Relaxed structures from a DFT study of the Hf adatom on Hf/Si-terminated C49 HfSi2(001)

They can include metastable forms and reference structures, such as a clean host or a free molecule. Learned potentials proposed many of the starting structures, and made any amorphous part.

The clean face (6 Hf and 12 Si atoms), relaxed in r2SCAN with the first 9 atoms held:
18
Lattice="3.6561 0 0 1.828 7.2948 0 0 0 24" pbc="T T F"
Si 1.828 0.776 6.5
Si 3.656 3.651 6.5
Hf 1.828 5.752 6.5
Hf 3.656 1.543 8.321
Si 1.828 3.644 8.321
Si 3.656 6.519 8.321
Si 1.828 0.776 10.141
Si 3.656 3.651 10.141
Hf 1.828 5.752 10.141
Hf 3.656 1.534 11.965
Si 1.828 3.662 11.964
Si 3.656 6.516 11.981
Si 1.828 0.762 13.78
Si 3.656 3.656 13.857
Hf 1.828 5.808 13.868
Hf 3.656 1.518 15.52
Si 1.828 3.606 15.534
Si 3.656 6.777 15.756

A slab (30 Hf and 60 Si atoms), relaxed in r2SCAN with the first 45 atoms held:
90
Lattice="9.1402 -7.2948 0 9.1402 7.2948 0 0 0 24" pbc="T T F"
Si 5.484 -3.644 6.5
Si 9.14 -3.644 6.5
Si 12.796 -3.644 6.5
Hf 3.656 -1.543 6.5
Hf 7.312 -1.543 6.5
Hf 10.968 -1.543 6.5
Hf 14.624 -1.543 6.5
Si 1.828 0.776 6.5
Si 5.484 0.776 6.5
Si 9.14 0.776 6.5
Si 12.796 0.776 6.5
Si 16.452 0.776 6.5
Si 7.312 3.651 6.5
Si 10.968 3.651 6.5
Hf 9.14 5.752 6.5
Hf 9.14 -5.752 8.321
Si 7.312 -3.651 8.321
Si 10.968 -3.651 8.321
Si 1.828 -0.776 8.321
Si 5.484 -0.776 8.321
Si 9.14 -0.776 8.321
Si 12.796 -0.776 8.321
Si 16.452 -0.776 8.321
Hf 3.656 1.543 8.321
Hf 7.312 1.543 8.321
Hf 10.968 1.543 8.321
Hf 14.624 1.543 8.321
Si 5.484 3.644 8.321
Si 9.14 3.644 8.321
Si 12.796 3.644 8.321
Si 5.484 -3.644 10.141
Si 9.14 -3.644 10.141
Si 12.796 -3.644 10.141
Hf 3.656 -1.543 10.141
Hf 7.312 -1.543 10.141
Hf 10.968 -1.543 10.141
Hf 14.624 -1.543 10.141
Si 1.828 0.776 10.141
Si 5.484 0.776 10.141
Si 9.14 0.776 10.141
Si 12.796 0.776 10.141
Si 16.452 0.776 10.141
Si 7.312 3.651 10.141
Si 10.968 3.651 10.141
Hf 9.14 5.752 10.141
Hf 9.14 -5.762 11.963
Si 7.312 -3.631 11.96
Si 10.968 -3.631 11.96
Si 1.828 -0.778 11.982
Si 5.484 -0.778 11.982
Si 9.14 -0.778 11.982
Si 12.796 -0.778 11.982
Si 16.452 -0.778 11.982
Hf 3.656 1.533 11.963
Hf 7.312 1.533 11.963
Hf 10.968 1.533 11.963
Hf 14.624 1.533 11.963
Si 5.484 3.663 11.96
Si 9.14 3.663 11.96
Si 12.796 3.663 11.96
Si 1.828 0.764 13.78
Si 5.484 0.764 13.78
Si 9.14 0.764 13.78
Si 12.796 0.764 13.78
Si 16.452 0.764 13.78
Si 5.484 -3.638 13.857
Si 9.14 -3.638 13.857
Si 12.796 -3.638 13.857
Hf 3.656 -1.483 13.869
Hf 7.312 -1.483 13.869
Hf 10.968 -1.483 13.869
Hf 14.624 -1.483 13.869
Si 7.312 3.657 13.857
Si 10.968 3.657 13.857
Hf 9.14 5.811 13.869
Hf 9.14 -5.776 15.519
Si 7.312 -3.684 15.534
Si 10.968 -3.684 15.534
Hf 3.656 1.519 15.519
Hf 7.312 1.519 15.519
Hf 10.968 1.519 15.519
Hf 14.624 1.519 15.519
Si 5.484 3.611 15.534
Si 9.14 3.611 15.534
Si 12.796 3.611 15.534
Si 1.828 -0.516 15.755
Si 5.484 -0.516 15.755
Si 9.14 -0.516 15.755
Si 12.796 -0.516 15.755
Si 16.452 -0.516 15.755

A slab (31 Hf and 60 Si atoms), relaxed in r2SCAN with the first 45 atoms held:
91
Lattice="9.1402 -7.2948 0 9.1402 7.2948 0 0 0 24" pbc="T T F"
Si 5.484 -3.644 6.5
Si 9.14 -3.644 6.5
Si 12.796 -3.644 6.5
Hf 3.656 -1.543 6.5
Hf 7.312 -1.543 6.5
Hf 10.968 -1.543 6.5
Hf 14.624 -1.543 6.5
Si 1.828 0.776 6.5
Si 5.484 0.776 6.5
Si 9.14 0.776 6.5
Si 12.796 0.776 6.5
Si 16.452 0.776 6.5
Si 7.312 3.651 6.5
Si 10.968 3.651 6.5
Hf 9.14 5.752 6.5
Hf 9.14 -5.752 8.321
Si 7.312 -3.651 8.321
Si 10.968 -3.651 8.321
Si 1.828 -0.776 8.321
Si 5.484 -0.776 8.321
Si 9.14 -0.776 8.321
Si 12.796 -0.776 8.321
Si 16.452 -0.776 8.321
Hf 3.656 1.543 8.321
Hf 7.312 1.543 8.321
Hf 10.968 1.543 8.321
Hf 14.624 1.543 8.321
Si 5.484 3.644 8.321
Si 9.14 3.644 8.321
Si 12.796 3.644 8.321
Si 5.484 -3.644 10.141
Si 9.14 -3.644 10.141
Si 12.796 -3.644 10.141
Hf 3.656 -1.543 10.141
Hf 7.312 -1.543 10.141
Hf 10.968 -1.543 10.141
Hf 14.624 -1.543 10.141
Si 1.828 0.776 10.141
Si 5.484 0.776 10.141
Si 9.14 0.776 10.141
Si 12.796 0.776 10.141
Si 16.452 0.776 10.141
Si 7.312 3.651 10.141
Si 10.968 3.651 10.141
Hf 9.14 5.752 10.141
Si 5.548 -0.755 11.942
Si 12.796 3.632 11.924
Hf 9.157 -5.789 11.99
Si 7.331 -3.645 11.962
Si 10.958 -3.648 11.977
Si 1.821 -0.753 11.954
Si 9.136 -0.778 11.99
Si 12.77 -0.783 11.976
Si 16.428 -0.771 11.973
Hf 3.638 1.521 11.981
Hf 10.954 1.543 11.982
Hf 14.62 1.523 11.971
Hf 7.325 1.555 11.995
Si 5.468 3.658 11.968
Si 9.139 3.678 11.961
Hf 3.769 -1.511 13.636
Si 5.506 -3.649 13.833
Si 5.463 0.744 13.79
Si 9.134 0.741 13.796
Si 12.776 0.74 13.774
Si 16.458 0.766 13.796
Hf 9.102 5.804 13.783
Si 9.143 -3.69 13.884
Si 12.773 -3.644 13.854
Hf 7.301 -1.506 13.913
Hf 10.941 -1.496 13.889
Hf 14.584 -1.493 13.851
Si 7.302 3.686 13.871
Si 10.98 3.723 13.877
Si 1.885 0.477 13.983
Si 7.322 -3.727 15.548
Si 10.946 -3.71 15.549
Hf 7.276 1.512 15.513
Hf 14.6 1.529 15.491
Hf 3.655 1.565 15.541
Hf 10.973 1.563 15.521
Si 5.468 3.627 15.535
Hf 9.163 -5.864 15.554
Si 9.14 3.684 15.63
Si 12.832 3.653 15.573
Si 5.301 -0.555 15.78
Si 16.232 -0.559 15.81
Si 9.129 -0.49 15.787
Si 12.761 -0.515 15.757
Hf 2.288 -1.358 16.05
Si 8.949 5.841 16.751

A slab (31 Hf and 60 Si atoms), relaxed in r2SCAN with the first 45 atoms held:
91
Lattice="9.1402 -7.2948 0 9.1402 7.2948 0 0 0 24" pbc="T T F"
Si 5.484 -3.644 6.5
Si 9.14 -3.644 6.5
Si 12.796 -3.644 6.5
Hf 3.656 -1.543 6.5
Hf 7.312 -1.543 6.5
Hf 10.968 -1.543 6.5
Hf 14.624 -1.543 6.5
Si 1.828 0.776 6.5
Si 5.484 0.776 6.5
Si 9.14 0.776 6.5
Si 12.796 0.776 6.5
Si 16.452 0.776 6.5
Si 7.312 3.651 6.5
Si 10.968 3.651 6.5
Hf 9.14 5.752 6.5
Hf 9.14 -5.752 8.321
Si 7.312 -3.651 8.321
Si 10.968 -3.651 8.321
Si 1.828 -0.776 8.321
Si 5.484 -0.776 8.321
Si 9.14 -0.776 8.321
Si 12.796 -0.776 8.321
Si 16.452 -0.776 8.321
Hf 3.656 1.543 8.321
Hf 7.312 1.543 8.321
Hf 10.968 1.543 8.321
Hf 14.624 1.543 8.321
Si 5.484 3.644 8.321
Si 9.14 3.644 8.321
Si 12.796 3.644 8.321
Si 5.484 -3.644 10.141
Si 9.14 -3.644 10.141
Si 12.796 -3.644 10.141
Hf 3.656 -1.543 10.141
Hf 7.312 -1.543 10.141
Hf 10.968 -1.543 10.141
Hf 14.624 -1.543 10.141
Si 1.828 0.776 10.141
Si 5.484 0.776 10.141
Si 9.14 0.776 10.141
Si 12.796 0.776 10.141
Si 16.452 0.776 10.141
Si 7.312 3.651 10.141
Si 10.968 3.651 10.141
Hf 9.14 5.752 10.141
Si 7.308 -3.651 11.948
Si 10.969 -3.649 11.944
Si 12.823 -0.756 11.947
Si 9.141 -0.744 11.949
Hf 9.136 -5.766 11.977
Si 1.825 -0.783 11.985
Si 5.446 -0.773 11.957
Si 16.464 -0.772 11.978
Hf 3.654 1.543 11.993
Hf 7.328 1.519 11.993
Hf 10.953 1.511 11.997
Hf 14.63 1.538 11.972
Si 5.5 3.65 11.952
Si 9.144 3.654 11.979
Si 12.786 3.657 11.97
Hf 7.233 -1.506 13.715
Hf 11.056 -1.518 13.705
Si 9.141 -3.619 13.824
Hf 14.619 -1.508 13.812
Si 1.813 0.744 13.783
Si 5.505 0.739 13.789
Si 12.802 0.743 13.804
Si 16.428 0.739 13.795
Si 5.479 -3.637 13.865
Si 12.802 -3.632 13.859
Hf 3.663 -1.49 13.904
Si 7.328 3.644 13.868
Si 10.953 3.644 13.868
Hf 9.127 5.806 13.895
Si 9.152 0.425 14.003
Hf 9.119 -5.733 15.505
Hf 3.647 1.499 15.514
Hf 7.373 1.5 15.53
Hf 10.938 1.52 15.525
Hf 14.614 1.537 15.528
Si 9.145 3.612 15.546
Si 12.792 3.599 15.544
Si 7.312 -3.63 15.596
Si 10.965 -3.633 15.596
Si 5.497 3.569 15.568
Si 12.624 -0.559 15.842
Si 1.809 -0.505 15.768
Si 5.585 -0.526 15.768
Si 16.488 -0.521 15.834
Hf 9.153 -1.577 15.96
Si 14.561 -1.622 16.739

A slab (31 Hf and 60 Si atoms), relaxed in r2SCAN with the first 45 atoms held:
91
Lattice="9.1402 -7.2948 0 9.1402 7.2948 0 0 0 24" pbc="T T F"
Si 5.484 -3.644 6.5
Si 9.14 -3.644 6.5
Si 12.796 -3.644 6.5
Hf 3.656 -1.543 6.5
Hf 7.312 -1.543 6.5
Hf 10.968 -1.543 6.5
Hf 14.624 -1.543 6.5
Si 1.828 0.776 6.5
Si 5.484 0.776 6.5
Si 9.14 0.776 6.5
Si 12.796 0.776 6.5
Si 16.452 0.776 6.5
Si 7.312 3.651 6.5
Si 10.968 3.651 6.5
Hf 9.14 5.752 6.5
Hf 9.14 -5.752 8.321
Si 7.312 -3.651 8.321
Si 10.968 -3.651 8.321
Si 1.828 -0.776 8.321
Si 5.484 -0.776 8.321
Si 9.14 -0.776 8.321
Si 12.796 -0.776 8.321
Si 16.452 -0.776 8.321
Hf 3.656 1.543 8.321
Hf 7.312 1.543 8.321
Hf 10.968 1.543 8.321
Hf 14.624 1.543 8.321
Si 5.484 3.644 8.321
Si 9.14 3.644 8.321
Si 12.796 3.644 8.321
Si 5.484 -3.644 10.141
Si 9.14 -3.644 10.141
Si 12.796 -3.644 10.141
Hf 3.656 -1.543 10.141
Hf 7.312 -1.543 10.141
Hf 10.968 -1.543 10.141
Hf 14.624 -1.543 10.141
Si 1.828 0.776 10.141
Si 5.484 0.776 10.141
Si 9.14 0.776 10.141
Si 12.796 0.776 10.141
Si 16.452 0.776 10.141
Si 7.312 3.651 10.141
Si 10.968 3.651 10.141
Hf 9.14 5.752 10.141
Si 5.51 3.668 11.942
Hf 9.132 -5.768 11.968
Si 7.32 -3.623 12.006
Si 10.958 -3.634 11.963
Si 1.831 -0.767 11.986
Si 5.498 -0.799 11.987
Si 9.121 -0.797 11.988
Si 12.798 -0.779 11.968
Si 16.45 -0.792 11.969
Hf 3.654 1.522 11.973
Hf 7.306 1.541 11.969
Hf 10.969 1.53 11.962
Hf 14.626 1.541 11.969
Si 9.148 3.664 11.963
Si 12.804 3.665 11.976
Si 12.846 -3.658 13.658
Si 9.175 -3.72 13.78
Hf 10.982 -1.495 13.818
Si 5.493 0.741 13.776
Si 12.784 0.736 13.789
Si 16.417 0.721 13.766
Si 1.823 0.776 13.794
Si 9.148 0.76 13.778
Si 7.35 3.674 13.792
Si 10.978 3.675 13.84
Si 5.483 -3.632 13.861
Hf 3.662 -1.477 13.874
Hf 7.319 -1.503 13.947
Hf 14.605 -1.504 13.862
Hf 9.145 5.813 13.867
Hf 9.05 -5.881 15.53
Hf 14.598 1.5 15.508
Hf 3.69 1.588 15.508
Hf 7.323 1.553 15.498
Hf 10.967 1.578 15.495
Si 9.124 3.637 15.524
Si 12.806 3.63 15.537
Si 5.584 3.618 15.561
Si 7.253 -3.79 15.669
Si 16.395 -0.59 15.739
Si 1.865 -0.478 15.765
Si 5.467 -0.468 15.782
Si 9.177 -0.462 15.812
Si 12.41 -2.869 15.878
Si 12.741 -0.478 15.852
Hf 9.711 -2.996 16.206

A slab (31 Hf and 60 Si atoms), relaxed in r2SCAN with the first 45 atoms held:
91
Lattice="9.1402 -7.2948 0 9.1402 7.2948 0 0 0 24" pbc="T T F"
Si 5.484 -3.644 6.5
Si 9.14 -3.644 6.5
Si 12.796 -3.644 6.5
Hf 3.656 -1.543 6.5
Hf 7.312 -1.543 6.5
Hf 10.968 -1.543 6.5
Hf 14.624 -1.543 6.5
Si 1.828 0.776 6.5
Si 5.484 0.776 6.5
Si 9.14 0.776 6.5
Si 12.796 0.776 6.5
Si 16.452 0.776 6.5
Si 7.312 3.651 6.5
Si 10.968 3.651 6.5
Hf 9.14 5.752 6.5
Hf 9.14 -5.752 8.321
Si 7.312 -3.651 8.321
Si 10.968 -3.651 8.321
Si 1.828 -0.776 8.321
Si 5.484 -0.776 8.321
Si 9.14 -0.776 8.321
Si 12.796 -0.776 8.321
Si 16.452 -0.776 8.321
Hf 3.656 1.543 8.321
Hf 7.312 1.543 8.321
Hf 10.968 1.543 8.321
Hf 14.624 1.543 8.321
Si 5.484 3.644 8.321
Si 9.14 3.644 8.321
Si 12.796 3.644 8.321
Si 5.484 -3.644 10.141
Si 9.14 -3.644 10.141
Si 12.796 -3.644 10.141
Hf 3.656 -1.543 10.141
Hf 7.312 -1.543 10.141
Hf 10.968 -1.543 10.141
Hf 14.624 -1.543 10.141
Si 1.828 0.776 10.141
Si 5.484 0.776 10.141
Si 9.14 0.776 10.141
Si 12.796 0.776 10.141
Si 16.452 0.776 10.141
Si 7.312 3.651 10.141
Si 10.968 3.651 10.141
Hf 9.14 5.752 10.141
Si 7.302 -3.629 11.944
Si 9.151 3.666 11.944
Hf 9.134 -5.759 11.966
Si 10.972 -3.629 11.988
Si 1.825 -0.779 11.974
Si 5.488 -0.779 11.974
Si 9.155 -0.807 11.972
Si 12.796 -0.772 11.999
Si 16.438 -0.807 11.972
Hf 3.656 1.54 12.002
Hf 7.318 1.536 11.966
Hf 10.965 1.543 11.953
Hf 14.627 1.543 11.953
Si 5.48 3.666 11.988
Si 12.796 3.665 11.961
Si 9.176 0.728 13.75
Si 16.416 0.728 13.75
Si 9.09 -3.651 13.788
Si 12.796 -3.662 13.821
Si 5.486 -3.614 13.83
Si 1.804 0.742 13.783
Si 5.508 0.742 13.783
Si 12.796 0.835 13.763
Si 7.362 3.643 13.788
Si 10.966 3.681 13.83
Hf 3.656 -1.472 13.863
Hf 7.328 -1.49 13.869
Hf 10.975 -1.507 13.891
Hf 14.617 -1.507 13.891
Hf 9.124 5.804 13.869
Hf 9.063 -5.843 15.498
Si 7.321 -3.671 15.528
Hf 3.656 1.488 15.509
Hf 7.389 1.452 15.499
Hf 10.949 1.579 15.496
Hf 14.643 1.58 15.496
Si 9.131 3.623 15.528
Si 12.796 3.635 15.513
Si 10.725 -3.819 15.569
Si 5.728 3.476 15.569
Si 9.183 -0.536 15.75
Si 16.41 -0.536 15.75
Si 1.812 -0.543 15.751
Si 5.5 -0.543 15.751
Si 12.796 -0.345 15.783
Hf 12.796 -2.754 16.456

A slab (31 Hf and 60 Si atoms), relaxed in r2SCAN with the first 45 atoms held:
91
Lattice="9.1402 -7.2948 0 9.1402 7.2948 0 0 0 24" pbc="T T F"
Si 5.484 -3.644 6.5
Si 9.14 -3.644 6.5
Si 12.796 -3.644 6.5
Hf 3.656 -1.543 6.5
Hf 7.312 -1.543 6.5
Hf 10.968 -1.543 6.5
Hf 14.624 -1.543 6.5
Si 1.828 0.776 6.5
Si 5.484 0.776 6.5
Si 9.14 0.776 6.5
Si 12.796 0.776 6.5
Si 16.452 0.776 6.5
Si 7.312 3.651 6.5
Si 10.968 3.651 6.5
Hf 9.14 5.752 6.5
Hf 9.14 -5.752 8.321
Si 7.312 -3.651 8.321
Si 10.968 -3.651 8.321
Si 1.828 -0.776 8.321
Si 5.484 -0.776 8.321
Si 9.14 -0.776 8.321
Si 12.796 -0.776 8.321
Si 16.452 -0.776 8.321
Hf 3.656 1.543 8.321
Hf 7.312 1.543 8.321
Hf 10.968 1.543 8.321
Hf 14.624 1.543 8.321
Si 5.484 3.644 8.321
Si 9.14 3.644 8.321
Si 12.796 3.644 8.321
Si 5.484 -3.644 10.141
Si 9.14 -3.644 10.141
Si 12.796 -3.644 10.141
Hf 3.656 -1.543 10.141
Hf 7.312 -1.543 10.141
Hf 10.968 -1.543 10.141
Hf 14.624 -1.543 10.141
Si 1.828 0.776 10.141
Si 5.484 0.776 10.141
Si 9.14 0.776 10.141
Si 12.796 0.776 10.141
Si 16.452 0.776 10.141
Si 7.312 3.651 10.141
Si 10.968 3.651 10.141
Hf 9.14 5.752 10.141
Si 10.953 -3.641 11.949
Hf 9.139 -5.762 11.984
Si 7.339 -3.639 11.984
Si 1.821 -0.75 12.011
Si 5.491 -0.817 11.959
Si 9.137 -0.773 11.954
Si 12.81 -0.783 11.979
Si 16.441 -0.793 11.985
Hf 3.663 1.516 11.959
Hf 7.317 1.545 11.959
Hf 10.966 1.538 11.965
Hf 14.61 1.532 11.962
Si 5.475 3.666 11.983
Si 9.131 3.679 11.978
Si 12.792 3.665 11.971
Si 12.772 -3.707 13.741
Si 5.553 0.689 13.738
Si 5.463 -3.639 13.834
Hf 7.331 -1.504 13.831
Hf 10.959 -1.483 13.788
Si 9.153 0.725 13.779
Si 12.771 0.731 13.803
Si 16.404 0.741 13.772
Si 1.826 0.804 13.811
Si 9.207 -3.606 13.945
Hf 3.653 -1.474 13.891
Hf 14.601 -1.506 13.905
Si 7.307 3.668 13.864
Si 10.954 3.678 13.868
Hf 9.127 5.835 13.913
Hf 8.994 -5.763 15.536
Si 7.269 -3.656 15.504
Hf 3.845 1.429 15.496
Hf 7.345 1.499 15.495
Hf 14.587 1.532 15.514
Hf 10.942 1.557 15.509
Si 9.116 3.626 15.542
Si 12.793 3.607 15.526
Si 5.469 3.579 15.632
Si 5.587 -0.605 15.719
Si 9.203 -0.589 15.74
Si 12.729 -0.532 15.825
Si 16.388 -0.532 15.761
Si 1.823 -0.421 15.839
Hf 11.948 -3.153 16.132
Si 11.012 -5.608 17.206

A slab (31 Hf and 60 Si atoms), relaxed in r2SCAN with the first 45 atoms held:
91
Lattice="9.1402 -7.2948 0 9.1402 7.2948 0 0 0 24" pbc="T T F"
Si 5.484 -3.644 6.5
Si 9.14 -3.644 6.5
Si 12.796 -3.644 6.5
Hf 3.656 -1.543 6.5
Hf 7.312 -1.543 6.5
Hf 10.968 -1.543 6.5
Hf 14.624 -1.543 6.5
Si 1.828 0.776 6.5
Si 5.484 0.776 6.5
Si 9.14 0.776 6.5
Si 12.796 0.776 6.5
Si 16.452 0.776 6.5
Si 7.312 3.651 6.5
Si 10.968 3.651 6.5
Hf 9.14 5.752 6.5
Hf 9.14 -5.752 8.321
Si 7.312 -3.651 8.321
Si 10.968 -3.651 8.321
Si 1.828 -0.776 8.321
Si 5.484 -0.776 8.321
Si 9.14 -0.776 8.321
Si 12.796 -0.776 8.321
Si 16.452 -0.776 8.321
Hf 3.656 1.543 8.321
Hf 7.312 1.543 8.321
Hf 10.968 1.543 8.321
Hf 14.624 1.543 8.321
Si 5.484 3.644 8.321
Si 9.14 3.644 8.321
Si 12.796 3.644 8.321
Si 5.484 -3.644 10.141
Si 9.14 -3.644 10.141
Si 12.796 -3.644 10.141
Hf 3.656 -1.543 10.141
Hf 7.312 -1.543 10.141
Hf 10.968 -1.543 10.141
Hf 14.624 -1.543 10.141
Si 1.828 0.776 10.141
Si 5.484 0.776 10.141
Si 9.14 0.776 10.141
Si 12.796 0.776 10.141
Si 16.452 0.776 10.141
Si 7.312 3.651 10.141
Si 10.968 3.651 10.141
Hf 9.14 5.752 10.141
Si 7.309 -3.632 11.949
Si 10.968 -3.636 11.948
Si 5.487 3.663 11.949
Hf 9.148 -5.755 11.97
Si 1.828 -0.787 11.977
Si 5.473 -0.782 11.969
Si 9.131 -0.763 11.981
Si 12.806 -0.763 11.981
Si 16.463 -0.782 11.969
Hf 3.648 1.539 11.97
Hf 7.308 1.531 11.966
Hf 10.968 1.526 11.973
Hf 14.629 1.531 11.966
Si 9.141 3.658 11.961
Si 12.795 3.658 11.961
Si 5.486 -3.63 13.836
Si 9.124 -3.631 13.821
Si 12.812 -3.631 13.821
Hf 7.283 -1.489 13.838
Hf 10.968 -1.489 13.848
Hf 14.654 -1.489 13.838
Si 1.828 0.727 13.775
Si 5.478 0.756 13.76
Si 9.133 0.802 13.789
Si 12.803 0.802 13.789
Si 16.458 0.755 13.76
Si 7.31 3.665 13.836
Hf 3.654 -1.496 13.868
Si 10.968 3.644 13.863
Hf 9.143 5.799 13.868
Hf 9.123 -5.786 15.501
Si 7.327 -3.659 15.52
Si 10.968 -3.75 15.499
Hf 3.673 1.508 15.501
Hf 10.968 1.528 15.526
Hf 7.274 1.554 15.501
Hf 14.662 1.554 15.501
Si 5.469 3.635 15.52
Si 9.128 3.602 15.531
Si 12.808 3.602 15.531
Si 5.484 -0.53 15.736
Si 16.452 -0.53 15.736
Si 1.828 -0.523 15.76
Si 9.018 -0.533 15.79
Si 12.918 -0.533 15.79
Hf 10.968 -1.587 16.952

A slab (31 Hf and 60 Si atoms), relaxed in r2SCAN with the first 45 atoms held:
91
Lattice="9.1402 -7.2948 0 9.1402 7.2948 0 0 0 24" pbc="T T F"
Si 5.484 -3.644 6.5
Si 9.14 -3.644 6.5
Si 12.796 -3.644 6.5
Hf 3.656 -1.543 6.5
Hf 7.312 -1.543 6.5
Hf 10.968 -1.543 6.5
Hf 14.624 -1.543 6.5
Si 1.828 0.776 6.5
Si 5.484 0.776 6.5
Si 9.14 0.776 6.5
Si 12.796 0.776 6.5
Si 16.452 0.776 6.5
Si 7.312 3.651 6.5
Si 10.968 3.651 6.5
Hf 9.14 5.752 6.5
Hf 9.14 -5.752 8.321
Si 7.312 -3.651 8.321
Si 10.968 -3.651 8.321
Si 1.828 -0.776 8.321
Si 5.484 -0.776 8.321
Si 9.14 -0.776 8.321
Si 12.796 -0.776 8.321
Si 16.452 -0.776 8.321
Hf 3.656 1.543 8.321
Hf 7.312 1.543 8.321
Hf 10.968 1.543 8.321
Hf 14.624 1.543 8.321
Si 5.484 3.644 8.321
Si 9.14 3.644 8.321
Si 12.796 3.644 8.321
Si 5.484 -3.644 10.141
Si 9.14 -3.644 10.141
Si 12.796 -3.644 10.141
Hf 3.656 -1.543 10.141
Hf 7.312 -1.543 10.141
Hf 10.968 -1.543 10.141
Hf 14.624 -1.543 10.141
Si 1.828 0.776 10.141
Si 5.484 0.776 10.141
Si 9.14 0.776 10.141
Si 12.796 0.776 10.141
Si 16.452 0.776 10.141
Si 7.312 3.651 10.141
Si 10.968 3.651 10.141
Hf 9.14 5.752 10.141
Hf 9.143 -5.762 11.979
Si 7.322 -3.635 11.965
Si 10.968 -3.63 11.976
Si 1.828 -0.768 11.996
Si 5.487 -0.799 11.968
Si 9.152 -0.785 11.976
Si 12.784 -0.785 11.976
Si 16.449 -0.799 11.968
Hf 3.653 1.532 11.979
Hf 7.322 1.534 11.956
Hf 10.968 1.543 11.964
Hf 14.614 1.534 11.956
Si 5.474 3.659 11.965
Si 9.143 3.67 11.96
Si 12.793 3.67 11.96
Si 5.462 -3.634 13.832
Si 1.828 0.742 13.838
Si 5.525 0.722 13.752
Si 16.411 0.722 13.752
Si 9.153 0.755 13.771
Si 12.784 0.755 13.771
Si 7.334 3.661 13.832
Si 9.133 -3.629 13.859
Si 12.803 -3.628 13.859
Hf 3.656 -1.478 13.88
Hf 7.329 -1.489 13.851
Hf 10.968 -1.506 13.887
Hf 14.607 -1.488 13.851
Si 10.968 3.671 13.876
Hf 9.14 5.817 13.88
Hf 8.989 -5.773 15.494
Si 7.259 -3.659 15.509
Hf 3.807 1.522 15.494
Hf 7.332 1.521 15.496
Hf 10.968 1.524 15.513
Hf 14.604 1.521 15.496
Si 5.538 3.636 15.509
Si 9.135 3.621 15.539
Si 12.801 3.621 15.539
Si 10.968 -3.706 15.667
Si 5.537 -0.566 15.73
Si 16.399 -0.566 15.73
Si 9.145 -0.515 15.752
Si 12.791 -0.515 15.752
Si 1.828 -0.436 15.913
Hf 10.968 -5.549 17.527

A slab (31 Hf and 60 Si atoms), relaxed in r2SCAN with the first 45 atoms held:
91
Lattice="9.1402 -7.2948 0 9.1402 7.2948 0 0 0 24" pbc="T T F"
Si 5.484 -3.644 6.5
Si 9.14 -3.644 6.5
Si 12.796 -3.644 6.5
Hf 3.656 -1.543 6.5
Hf 7.312 -1.543 6.5
Hf 10.968 -1.543 6.5
Hf 14.624 -1.543 6.5
Si 1.828 0.776 6.5
Si 5.484 0.776 6.5
Si 9.14 0.776 6.5
Si 12.796 0.776 6.5
Si 16.452 0.776 6.5
Si 7.312 3.651 6.5
Si 10.968 3.651 6.5
Hf 9.14 5.752 6.5
Hf 9.14 -5.752 8.321
Si 7.312 -3.651 8.321
Si 10.968 -3.651 8.321
Si 1.828 -0.776 8.321
Si 5.484 -0.776 8.321
Si 9.14 -0.776 8.321
Si 12.796 -0.776 8.321
Si 16.452 -0.776 8.321
Hf 3.656 1.543 8.321
Hf 7.312 1.543 8.321
Hf 10.968 1.543 8.321
Hf 14.624 1.543 8.321
Si 5.484 3.644 8.321
Si 9.14 3.644 8.321
Si 12.796 3.644 8.321
Si 5.484 -3.644 10.141
Si 9.14 -3.644 10.141
Si 12.796 -3.644 10.141
Hf 3.656 -1.543 10.141
Hf 7.312 -1.543 10.141
Hf 10.968 -1.543 10.141
Hf 14.624 -1.543 10.141
Si 1.828 0.776 10.141
Si 5.484 0.776 10.141
Si 9.14 0.776 10.141
Si 12.796 0.776 10.141
Si 16.452 0.776 10.141
Si 7.312 3.651 10.141
Si 10.968 3.651 10.141
Hf 9.14 5.752 10.141
Si 10.968 -3.649 11.933
Si 9.11 -0.778 11.948
Si 12.827 -0.778 11.948
Hf 9.14 -5.761 11.973
Si 7.319 -3.634 11.972
Si 5.477 -0.791 11.976
Si 16.46 -0.791 11.976
Si 1.828 -0.741 12.021
Hf 3.657 1.534 11.973
Hf 7.318 1.532 11.967
Hf 10.968 1.526 11.965
Hf 14.619 1.532 11.967
Si 5.478 3.661 11.972
Si 9.139 3.667 11.981
Si 12.798 3.667 11.981
Hf 10.968 -1.48 13.709
Hf 7.306 -1.506 13.839
Hf 14.63 -1.506 13.838
Si 5.522 0.735 13.767
Si 9.166 0.68 13.807
Si 12.77 0.679 13.807
Si 16.415 0.734 13.767
Si 1.828 0.828 13.817
Si 5.462 -3.639 13.86
Si 9.201 -3.635 13.893
Si 12.735 -3.635 13.894
Hf 3.653 -1.471 13.92
Si 7.333 3.656 13.86
Si 10.968 3.656 13.877
Hf 9.143 5.824 13.919
Hf 9.001 -5.776 15.542
Si 7.324 -3.665 15.532
Hf 3.796 1.518 15.542
Hf 7.359 1.49 15.504
Hf 10.968 1.517 15.52
Hf 14.578 1.49 15.504
Si 5.472 3.631 15.532
Si 9.142 3.594 15.544
Si 12.794 3.594 15.544
Si 5.553 -0.555 15.743
Si 16.384 -0.555 15.743
Si 9.217 -0.669 15.785
Si 12.72 -0.668 15.785
Si 1.828 -0.413 15.844
Hf 10.968 -3.172 16.07
Si 10.969 -5.625 17.27
